Relaxed surfaces of C8Ta3Ti9O6K (P31m)

Miller indices refer to the conventional cell with roughly a = 5.3 Å, c = 13.5 Å. A slab's termination, or an adsorbate's site, needn't be the most stable one. Unless it was free, the lattice is the bulk crystal's, which may come from another functional.

A (0001) slab (16 C, 2 K, 12 O, 6 Ta and 18 Ti atoms), relaxed in r2SCAN with the first 28 atoms held:
54
Lattice="5.2841 0 0 0 9.1523 0 0 0 29.6263" pbc="T T F"
C 1.757 0 12.271
C 4.406 1.522 12.271
C 1.763 3.054 12.271
C 4.399 4.576 12.271
C 1.763 6.098 12.271
C 4.406 7.631 12.271
Ti 3.408 0 13.481
Ti 0.938 1.624 13.481
Ti 3.58 2.952 13.481
Ti 0.766 4.576 13.481
Ti 3.58 6.201 13.481
Ti 0.938 7.528 13.481
C 2.642 1.525 14.745
C 0 3.051 14.745
C 0 6.102 14.745
C 2.642 7.627 14.745
Ta 1.844 0 16.09
Ta 4.362 1.597 16.09
Ta 1.72 2.979 16.09
Ta 4.486 4.576 16.09
Ta 1.72 6.173 16.09
Ta 4.362 7.555 16.09
C 3.508 0 17.371
C 0.888 1.538 17.371
C 3.53 3.038 17.371
C 0.866 4.576 17.371
C 3.53 6.114 17.371
C 0.888 7.614 17.371
K 0.003 0 8.059
O 3.521 0 9.983
O 0.877 1.512 9.999
O 3.532 3.027 10.024
O 0.869 4.576 10.036
O 3.532 6.126 10.024
O 0.877 7.641 9.999
Ti 2.642 1.531 10.937
Ti 5.283 3.056 10.928
Ti 5.283 6.096 10.928
Ti 2.642 7.621 10.937
Ti 2.641 4.576 11.054
Ti 0.001 0 11.154
Ti 2.644 4.576 18.478
Ti 0 0 18.577
Ti 2.644 1.519 18.7
Ti 0 3.045 18.689
Ti 0 6.108 18.689
Ti 2.644 7.633 18.7
O 1.771 0 19.604
O 4.395 1.546 19.614
O 1.766 3.064 19.638
O 1.766 6.088 19.638
O 4.395 7.606 19.614
O 4.402 4.576 19.652
K 2.637 4.576 21.577

A (2-1-13) slab (40 C, 5 K, 30 O, 15 Ta and 45 Ti atoms), relaxed in r2SCAN with the first 46 atoms held:
135
Lattice="9.1523 0 0 4.5761 16.1458 0 0 0 26.6257" pbc="T T F"
Ti 4.576 7.777 11.277
O 3.051 6.382 11.5
O 6.101 6.382 11.5
O 9.152 6.381 11.501
K 9.152 3.574 11.94
O 3.053 0.775 12.386
O 6.1 0.775 12.386
O 9.152 0.777 12.384
Ti 9.152 15.52 12.607
Ti 6.102 15.681 12.697
Ti 12.203 15.681 12.697
C 4.576 14.098 12.799
C 7.614 14.087 12.819
C 10.691 14.087 12.819
Ta 6.173 12.563 12.915
Ta 12.131 12.563 12.915
Ta 9.152 12.502 13.023
Ti 9.152 9.461 13.105
C 7.627 10.939 13.058
C 10.678 10.939 13.058
Ti 2.952 9.377 13.254
Ti 6.201 9.377 13.254
C 4.576 7.921 13.374
C 7.631 7.918 13.38
C 10.674 7.918 13.38
Ti 3.051 6.314 13.485
Ti 6.102 6.314 13.485
Ti 9.152 6.48 13.578
O 1.525 5.085 13.802
O 4.576 5.084 13.803
O 7.627 5.085 13.802
K 4.576 2.277 14.242
O 6.1 15.624 14.688
O 9.152 15.625 14.685
O 12.205 15.624 14.688
Ti 4.576 14.223 14.908
Ti 7.627 14.384 14.999
Ti 10.678 14.384 14.999
C 6.114 12.79 15.12
C 9.152 12.801 15.101
C 12.19 12.79 15.12
Ta 7.555 11.266 15.217
Ta 10.749 11.266 15.217
Ta 4.576 11.205 15.325
C 3.051 9.642 15.36
C 6.102 9.642 15.36
O 9.152 2.954 7.629
O 3.078 3.102 7.788
O 6.074 3.102 7.788
C 9.152 0.346 8.121
C 3.046 0.451 8.165
C 6.107 0.451 8.165
Ti 4.576 2.025 8.166
Ti 1.556 2.095 8.168
Ti 7.597 2.095 8.168
C 7.579 13.539 8.288
C 10.725 13.539 8.288
Ta 9.152 15.077 8.42
Ta 6.189 15.205 8.374
Ta 12.115 15.205 8.374
Ti 9.152 12.061 8.595
C 4.576 10.582 8.748
Ti 6.222 11.963 8.695
Ti 12.083 11.963 8.695
C 7.64 10.545 8.765
C 10.665 10.545 8.765
Ti 3.041 9.009 9.083
Ti 6.111 9.009 9.083
Ti 9.152 9.077 9.098
O 4.576 7.754 9.192
O 7.616 7.767 9.212
O 10.688 7.767 9.212
K 4.576 5.036 9.392
O 1.486 2.07 10.03
O 4.576 2.08 10.023
O 7.667 2.07 10.03
Ti 3.066 0.732 10.435
Ti 6.086 0.732 10.435
Ti 9.152 0.67 10.354
C 6.128 15.39 10.467
C 9.152 15.406 10.481
C 12.177 15.39 10.467
Ta 7.616 13.832 10.627
Ta 10.689 13.832 10.627
C 6.112 12.255 10.747
C 12.193 12.255 10.747
Ta 4.576 13.802 10.71
Ti 4.576 10.805 10.833
Ti 7.551 10.723 10.977
Ti 10.754 10.723 10.977
C 3.053 9.235 11.089
C 6.099 9.235 11.089
C 9.152 9.237 11.082
Ti 7.632 7.614 11.216
Ti 10.673 7.614 11.216
Ti 4.576 8.158 15.422
Ti 7.582 8.109 15.532
Ti 10.723 8.109 15.532
Ti 1.504 5.136 15.748
Ti 7.648 5.136 15.748
C 3.033 6.625 15.683
C 6.119 6.625 15.683
C 9.152 6.623 15.676
Ti 4.576 5.206 15.841
O 3.079 3.768 16.102
O 6.073 3.768 16.102
O 9.152 3.778 16.125
K 9.152 0.927 16.62
O 4.576 14.285 17.013
O 7.642 14.308 17.016
O 10.663 14.308 17.016
Ti 9.152 12.877 17.111
Ti 6.092 12.984 17.137
Ti 12.213 12.984 17.137
Ta 2.952 9.95 17.463
Ta 6.2 9.95 17.463
Ta 9.152 9.861 17.501
C 4.576 11.432 17.49
C 7.622 11.452 17.489
C 10.682 11.452 17.489
K 4.576 0.304 17.748
Ti 9.152 6.883 17.732
Ti 2.951 6.762 17.784
Ti 6.201 6.762 17.784
C 7.591 8.396 17.829
C 10.714 8.396 17.829
C 4.576 5.524 17.943
Ti 3.006 3.786 17.956
Ti 6.147 3.786 17.956
Ti 9.152 3.856 17.98
C 1.531 5.403 17.954
C 7.622 5.403 17.954
O 1.515 2.734 18.34
O 7.637 2.734 18.34
O 4.576 2.843 18.459

A (2-1-12) slab (40 C, 5 K, 30 O, 15 Ta and 45 Ti atoms), relaxed in r2SCAN with the first 51 atoms held:
135
Lattice="9.1523 0 0 0 15.0261 0 0 0 28.6694" pbc="T T F"
Ti 0 10.765 12.109
Ti 2.952 10.705 12.269
Ti 6.201 10.705 12.269
C 1.522 9.282 12.617
C 4.576 9.284 12.611
C 7.631 9.282 12.617
O 0 2.073 12.727
O 3.053 2.072 12.73
O 6.1 2.072 12.73
Ti 3.051 7.714 12.966
Ti 6.102 7.714 12.966
Ti 0 7.892 13.033
Ti 4.576 0.721 13.162
Ti 1.525 0.894 13.227
Ti 7.627 0.894 13.227
O 1.525 6.547 13.469
O 4.576 6.547 13.47
O 7.627 6.547 13.469
C 0 14.372 13.57
C 3.038 14.364 13.591
C 6.114 14.364 13.591
Ta 1.597 12.872 13.919
Ta 7.555 12.872 13.919
Ta 4.576 12.829 14.035
K 4.576 3.84 14.333
C 3.051 11.29 14.31
C 6.102 11.29 14.31
Ti 4.576 9.836 14.582
Ti 1.624 9.776 14.743
Ti 7.528 9.776 14.743
C 0 8.355 15.084
C 3.054 8.353 15.09
C 6.098 8.353 15.09
O 1.524 1.143 15.203
O 4.576 1.144 15.2
O 7.629 1.143 15.203
Ti 1.525 6.785 15.44
Ti 7.627 6.785 15.44
Ti 4.576 6.963 15.507
Ti 0 14.818 15.635
Ti 3.051 14.991 15.7
Ti 6.102 14.991 15.7
O 0 5.618 15.943
O 3.051 5.618 15.942
O 6.101 5.618 15.942
C 4.576 13.443 16.043
C 1.538 13.435 16.064
C 7.614 13.435 16.064
Ta 2.979 11.943 16.393
Ta 6.173 11.943 16.393
Ta 0 11.9 16.509
O 0 3.513 7.722
O 3.078 3.672 7.865
O 6.074 3.672 7.865
Ti 1.554 2.725 8.372
Ti 4.576 2.651 8.37
Ti 7.598 2.725 8.372
C 0 0.992 8.582
C 3.045 1.098 8.61
C 6.108 1.098 8.61
Ta 1.611 14.779 9.029
Ta 7.541 14.779 9.029
Ta 4.576 14.658 9.091
C 3.002 13.117 9.198
C 6.15 13.117 9.198
K 4.576 5.578 9.747
Ti 4.576 11.715 9.733
Ti 1.642 11.622 9.836
Ti 7.511 11.622 9.836
C 0 10.23 10.086
C 3.058 10.226 10.118
C 6.094 10.226 10.118
O 1.489 2.987 10.216
O 4.576 2.981 10.21
O 7.663 2.987 10.216
Ti 0 1.65 10.745
Ti 1.519 8.751 10.657
Ti 7.633 8.751 10.657
Ti 4.576 8.882 10.669
Ti 3.064 1.709 10.808
Ti 6.088 1.709 10.808
O 3.066 7.502 10.944
O 6.086 7.502 10.944
O 0 7.509 10.979
C 1.548 0.253 11.07
C 4.576 0.267 11.081
C 7.604 0.253 11.07
Ta 0 13.742 11.55
Ta 3.038 13.762 11.463
Ta 6.114 13.762 11.463
C 1.532 12.216 11.824
C 7.62 12.216 11.824
K 0 4.815 11.863
K 0 2.9 16.828
C 1.532 10.377 16.828
C 7.62 10.377 16.828
Ti 0 8.906 17.075
Ti 3.004 8.876 17.19
Ti 6.148 8.876 17.19
C 1.544 7.437 17.563
C 4.576 7.432 17.561
C 7.609 7.437 17.563
O 0 0.171 17.699
O 3.068 0.177 17.723
O 6.084 0.177 17.723
Ti 3.065 5.974 17.862
Ti 6.087 5.974 17.862
Ti 0 6.051 17.951
Ti 4.576 13.82 18.011
Ti 1.516 13.945 18.026
Ti 7.637 13.945 18.026
O 1.501 4.689 18.418
O 4.576 4.707 18.435
O 7.651 4.689 18.418
C 0 12.463 18.618
C 3.048 12.472 18.61
C 6.104 12.472 18.61
Ta 1.621 10.999 18.835
Ta 7.531 10.999 18.835
Ta 4.576 10.907 18.877
K 4.576 2.129 18.954
C 3.016 9.52 19.417
C 6.137 9.52 19.417
Ti 1.623 7.895 19.625
Ti 7.529 7.895 19.625
Ti 4.576 7.995 19.555
C 0 6.711 19.948
C 3.044 6.592 19.997
C 6.108 6.592 19.997
Ti 1.565 4.97 20.262
Ti 7.587 4.97 20.262
Ti 4.576 5.055 20.276
O 3.078 4.023 20.782
O 6.075 4.023 20.782
O 0 4.233 20.947

A (2-1-13) slab (40 C, 5 K, 30 O, 15 Ta and 45 Ti atoms), relaxed in r2SCAN with the first 44 atoms held:
135
Lattice="9.1523 0 0 4.5761 16.1458 0 0 0 26.6298" pbc="T T F"
Ti 4.576 10.758 11.246
Ti 7.528 10.674 11.396
Ti 10.777 10.674 11.396
C 3.054 9.215 11.521
C 6.098 9.215 11.521
C 9.152 9.218 11.516
Ti 7.627 7.611 11.626
Ti 10.678 7.611 11.626
Ti 4.576 7.777 11.72
O 3.051 6.382 11.944
O 6.101 6.382 11.944
O 9.152 6.381 11.945
K 9.152 3.574 12.384
O 3.053 0.775 12.83
O 6.1 0.775 12.83
O 9.152 0.777 12.827
Ti 9.152 15.52 13.05
Ti 6.102 15.681 13.14
Ti 12.203 15.681 13.14
C 4.576 14.098 13.242
C 7.614 14.087 13.262
C 10.691 14.087 13.262
Ta 6.173 12.563 13.358
Ta 12.131 12.563 13.358
Ti 9.152 9.461 13.548
C 7.627 10.939 13.501
C 10.678 10.939 13.501
Ta 9.152 12.502 13.466
Ti 2.952 9.377 13.697
Ti 6.201 9.377 13.697
C 4.576 7.921 13.817
C 7.631 7.918 13.823
C 10.674 7.918 13.823
Ti 3.051 6.314 13.928
Ti 6.102 6.314 13.928
Ti 9.152 6.48 14.021
O 1.525 5.085 14.245
O 4.576 5.084 14.246
O 7.627 5.085 14.245
K 4.576 2.277 14.685
O 6.1 15.624 15.131
O 9.152 15.625 15.129
O 12.205 15.624 15.131
Ti 4.576 14.223 15.352
O 9.152 3.06 8.181
O 3.061 3.115 8.256
O 6.092 3.115 8.256
C 9.152 0.367 8.54
C 3.046 0.452 8.611
C 6.107 0.452 8.611
Ti 4.576 2.017 8.621
Ti 1.553 2.072 8.632
Ti 7.599 2.072 8.632
C 7.579 13.531 8.727
C 10.725 13.531 8.727
Ta 6.185 15.197 8.817
Ta 12.119 15.197 8.817
K 9.152 5.583 8.916
Ta 9.152 15.069 8.858
Ti 9.152 12.06 9.046
Ti 6.218 11.951 9.129
Ti 12.086 11.951 9.129
C 4.576 10.534 9.163
C 7.634 10.521 9.192
C 10.671 10.521 9.192
Ti 3.058 8.99 9.505
Ti 6.095 8.99 9.505
Ti 9.152 9.108 9.528
O 4.576 7.704 9.625
O 7.64 7.687 9.607
O 10.665 7.687 9.607
K 4.576 4.937 10.056
O 1.488 2.07 10.487
O 4.576 2.08 10.476
O 7.665 2.07 10.487
Ti 9.152 0.649 10.812
Ti 3.068 0.714 10.877
Ti 6.085 0.714 10.877
C 6.125 15.379 10.911
C 9.152 15.392 10.923
C 12.18 15.379 10.911
Ta 4.576 13.787 11.146
Ta 7.615 13.82 11.064
Ta 10.69 13.82 11.064
C 6.107 12.236 11.184
C 12.197 12.236 11.184
Ti 7.629 14.389 15.437
Ti 10.675 14.389 15.437
C 9.152 12.785 15.549
C 6.119 12.768 15.551
C 12.185 12.768 15.551
Ta 4.576 11.174 15.713
Ta 7.58 11.223 15.651
Ta 10.725 11.223 15.651
C 3.041 9.633 15.844
C 6.111 9.633 15.844
Ti 4.576 8.146 15.865
Ti 7.582 8.099 15.974
Ti 10.723 8.099 15.974
C 3.031 6.623 16.125
C 6.121 6.623 16.125
C 9.152 6.615 16.123
Ti 1.51 5.121 16.197
Ti 7.642 5.121 16.197
Ti 4.576 5.196 16.3
O 3.077 3.782 16.561
O 6.075 3.782 16.561
O 9.152 3.781 16.582
K 9.152 0.847 17.266
O 7.616 14.242 17.422
O 10.688 14.242 17.422
O 4.576 14.251 17.437
Ti 9.152 12.911 17.551
Ti 6.1 12.974 17.556
Ti 12.204 12.974 17.556
Ta 2.957 9.948 17.916
Ta 6.195 9.948 17.916
C 4.576 11.41 17.907
C 7.624 11.438 17.925
C 10.68 11.438 17.925
Ta 9.152 9.856 17.962
Ti 2.953 6.764 18.231
Ti 6.199 6.764 18.231
Ti 9.152 6.868 18.177
C 7.593 8.402 18.276
C 10.712 8.402 18.276
Ti 3.012 3.779 18.426
Ti 6.14 3.779 18.426
Ti 9.152 3.856 18.442
C 7.622 5.422 18.4
C 10.683 5.422 18.4
C 4.576 5.548 18.374
O 1.499 2.773 18.825
O 7.653 2.773 18.825
O 4.576 2.956 19

A (2-1-11) slab (32 C, 4 K, 24 O, 12 Ta and 36 Ti atoms), relaxed in r2SCAN with the first 45 atoms held:
108
Lattice="9.1523 0 0 4.5761 14.3123 0 0 0 26.4328" pbc="T T F"
Ti 9.152 2.708 11.039
Ti 6.201 11.9 11.031
Ti 12.104 11.9 11.031
Ti 3.051 2.889 11.073
Ti 6.102 2.889 11.073
C 4.576 10.56 11.613
C 7.631 10.558 11.62
C 10.674 10.558 11.62
C 1.538 1.419 11.701
C 4.576 1.424 11.679
C 7.614 1.419 11.701
K 9.152 5.982 11.654
Ti 3.051 9.074 12.235
Ti 6.102 9.074 12.235
Ta 2.979 0.007 12.282
Ta 6.173 0.007 12.282
Ti 9.152 9.261 12.27
Ta 4.576 14.297 12.404
O 4.576 8.012 12.932
O 7.627 8.012 12.931
O 10.677 8.012 12.931
C 6.102 12.828 12.94
C 12.203 12.828 12.94
O 3.053 3.476 12.976
O 6.1 3.476 12.976
O 9.152 3.476 12.973
Ti 4.576 11.443 13.46
Ti 4.576 2.22 13.636
Ti 7.528 11.412 13.628
Ti 10.777 11.412 13.628
Ti 1.525 2.402 13.67
Ti 7.627 2.402 13.67
C 6.098 10.071 14.216
C 9.152 10.072 14.21
C 12.207 10.071 14.216
C 3.038 0.932 14.297
C 6.114 0.932 14.297
C 9.152 0.936 14.275
K 4.576 5.495 14.251
Ti 7.627 8.586 14.831
Ti 10.678 8.586 14.831
Ti 4.576 8.774 14.867
Ta 6.173 13.832 14.878
Ta 12.131 13.832 14.878
Ta 9.152 13.809 15
O 9.152 4.145 7.787
O 3.074 4.272 7.865
O 6.078 4.272 7.865
Ti 4.576 3.358 8.549
Ti 1.546 3.451 8.546
Ti 7.606 3.451 8.546
Ti 7.569 12.23 8.535
Ti 10.736 12.23 8.535
C 9.152 1.778 9.033
C 9.152 11.044 8.988
C 3.046 1.896 9.099
C 6.107 1.896 9.099
C 6.212 11.001 9.084
C 12.093 11.001 9.084
K 4.576 6.465 9.361
Ta 1.586 0.635 9.716
Ta 7.566 0.635 9.716
Ta 4.576 0.545 9.763
Ti 7.623 9.645 9.829
Ti 10.681 9.645 9.829
Ti 4.576 9.859 9.751
O 1.505 4.015 10.323
O 4.576 4.034 10.314
O 7.647 4.015 10.323
O 3.086 8.505 10.285
O 6.066 8.505 10.285
O 9.152 8.498 10.34
C 7.582 13.334 10.254
C 10.723 13.334 10.254
Ti 9.152 11.999 10.939
O 1.502 2.968 15.623
O 4.576 2.955 15.591
O 7.65 2.968 15.623
O 9.152 7.437 15.578
O 3.072 7.502 15.648
O 6.08 7.502 15.648
C 7.634 12.369 15.611
C 10.671 12.369 15.611
Ti 9.152 1.688 16.119
Ti 3.076 1.758 16.143
Ti 6.076 1.758 16.143
Ti 9.152 10.874 16.1
Ti 6.236 10.921 16.242
Ti 12.069 10.921 16.242
K 9.152 5.036 16.555
C 4.576 9.789 16.659
C 7.652 9.558 16.778
C 10.652 9.558 16.778
C 1.55 0.438 16.98
C 4.576 0.413 16.965
C 7.602 0.438 16.98
Ti 9.152 8.129 17.346
Ti 2.942 8.226 17.394
Ti 6.21 8.226 17.394
Ta 4.576 13.35 17.511
Ta 7.518 13.311 17.468
Ta 10.787 13.311 17.468
O 7.625 7.24 18.065
O 10.68 7.24 18.065
C 6.029 11.954 18.171
C 12.276 11.954 18.171
Ti 4.576 10.595 18.544
O 4.576 8.443 18.606
